Relaxed structures: C2/m ZnV2O6(201) on P63/mmc MoTe2(0001)

1 cell of ZnV2O6(201) on 3 of MoTe2(0001), with [010] along [11-20]; the film is strained by +1.4% and −1.1% in the plane and +0.4% along its normal. The learned potential PET-MAD placed the film on the substrate, for up to three pairs of terminations. DFT then relaxed up to 6 Å on each side of the interface, with the rest of the substrate held and the rest of the film rigid, and the same atoms of each slab alone.

The interface (12 Mo, 42 O, 24 Te, 14 V and 7 Zn atoms), relaxed in r2SCAN+rVV10:
99
Lattice="3.5458 0 0 -1.7729 9.2123 0 0 0 61.44" pbc="T T F"
Te 1.768 1.024 6.521
Te -0.005 4.094 6.521
Te 1.768 7.165 6.521
Mo -0.007 2.048 8.31
Mo 1.766 5.119 8.31
Mo -0.007 8.19 8.31
Te 1.767 1.024 10.104
Te -0.006 4.094 10.104
Te 1.767 7.165 10.104
Te 0 2.047 13.582
Te 1.773 5.118 13.582
Te 0 8.189 13.582
Mo 1.773 1.024 15.377
Mo 0 4.094 15.377
Mo 1.773 7.165 15.377
Te 0 2.047 17.173
Te 1.773 5.118 17.173
Te 0 8.189 17.173
Te 1.773 1.024 20.702
Te 0 4.094 20.702
Te 1.773 7.165 20.702
Mo 0 2.047 22.497
Mo 1.773 5.118 22.497
Mo 0 8.189 22.497
Te 1.773 1.024 24.292
Te 0 4.094 24.292
Te 1.773 7.165 24.292
Te 0.01 2.047 27.734
Te 1.783 5.125 27.72
Te 0.01 8.19 27.738
Mo 1.783 1.026 29.525
Mo 0.01 4.108 29.507
Mo 1.783 7.158 29.521
Te 0.011 2.069 31.299
Te 1.783 5.115 31.32
Te 0.011 8.18 31.319
O 1.786 1.104 33.607
O 0.015 5.696 34.698
V 1.787 1.541 35.127
O 1.788 3.681 35.055
O 0.014 2.13 35.357
V 0.015 4.171 35.423
Zn 0.015 7.356 35.659
O 1.787 0.022 35.979
O 1.788 6.983 36.62
O 0.015 4.457 37.058
O 1.788 2.168 37.607
O 0.015 0.15 38.156
V 1.788 0.668 38.347
Zn 1.789 3.965 38.301
V 1.788 7.294 38.297
O 0.015 7.77 38.44
O 1.788 5.769 39.013
O 0.014 3.466 39.536
O 1.789 0.951 39.991
O 1.789 7.863 40.539
O 0.015 5.87 41.106
Zn 0.013 0.47 41.247
V 0.014 3.782 41.163
V 1.788 6.37 41.325
O 1.786 4.28 41.382
O 0.013 2.29 41.949
O 0.012 9.2 42.498
O 1.789 6.677 42.966
O 0.016 4.377 43.515
V 1.787 0.296 44.138
O 1.788 2.385 44.081
Zn 0.013 6.197 44.223
V 0.015 2.884 44.3
O 0.013 0.794 44.357
O 0.013 8.017 44.925
O 1.785 5.714 45.473
O 0.016 3.192 45.941
O 1.789 0.891 46.49
V 1.787 6.023 47.114
O 1.788 8.111 47.057
Zn 1.786 2.711 47.198
O 0.013 6.521 47.333
V 0.015 8.611 47.276
O 1.786 4.531 47.9
O 0.012 2.228 48.448
O 0.016 8.918 48.917
O 1.786 6.623 49.438
O 0.011 4.643 50.002
V 0.011 2.523 50.092
V 1.782 5.106 50.169
Zn 1.796 8.434 50.152
O 1.783 3.046 50.303
O 0.011 1.029 50.817
O 0.008 7.967 51.385
O 1.786 5.426 51.826
O 0.012 3.167 52.55
Zn 0.014 5.032 52.82
V 0.005 8.241 53.023
O 1.783 1.061 53.178
V 0.009 1.653 53.434
O 1.782 8.711 53.39
O 0.009 6.706 53.723
O 0.011 2.07 54.942

The strained slab of C2/m ZnV2O6(201) alone (42 O, 14 V and 7 Zn atoms), relaxed in r2SCAN+rVV10:
63
Lattice="3.5458 0 0 -1.7729 9.2123 0 0 0 34.56" pbc="T T F"
O 1.791 1.164 6.539
O 0.018 5.696 7.798
V 1.791 1.556 8.056
O 1.791 3.689 8.143
O 0.018 2.14 8.345
V 0.018 4.164 8.502
Zn 0.018 7.385 8.669
O 1.791 0.033 8.924
O 1.791 6.992 9.687
O 0.018 4.436 10.146
O 1.79 2.175 10.696
O 0.017 0.159 11.219
V 1.791 7.309 11.341
V 1.79 0.687 11.434
Zn 1.792 3.987 11.358
O 0.017 7.79 11.506
O 1.79 5.798 12.082
O 0.015 3.491 12.626
O 1.79 0.979 13.076
O 1.79 7.891 13.624
V 0.015 3.81 14.248
O 0.016 5.898 14.191
Zn 0.015 0.498 14.332
V 1.789 6.398 14.41
O 1.787 4.308 14.467
O 0.014 2.318 15.034
O 1.786 0.015 15.583
O 1.79 6.705 16.051
O 0.017 4.405 16.6
V 1.788 0.324 17.223
O 1.789 2.413 17.166
Zn 0.015 6.224 17.308
O 0.014 0.822 17.442
V 0.016 2.912 17.386
O 0.014 8.045 18.009
O 1.786 5.742 18.558
O 0.017 3.219 19.026
O 1.79 0.919 19.575
O 1.789 8.139 20.142
V 1.788 6.051 20.199
Zn 1.788 2.739 20.283
O 0.014 6.549 20.418
V 0.016 8.639 20.361
O 1.787 4.559 20.985
O 0.013 2.256 21.533
O 0.017 8.946 22.002
O 1.787 6.651 22.522
O 0.012 4.671 23.087
V 0.013 2.551 23.177
Zn 1.797 8.462 23.237
V 1.783 5.134 23.254
O 1.784 3.075 23.388
O 0.012 1.057 23.902
O 0.009 7.995 24.47
O 1.787 5.454 24.911
O 0.013 3.195 25.635
Zn 0.015 5.06 25.905
V 0.006 8.269 26.108
O 1.784 1.089 26.263
V 0.01 1.681 26.519
O 1.783 8.739 26.475
O 0.01 6.734 26.808
O 0.012 2.098 28.027
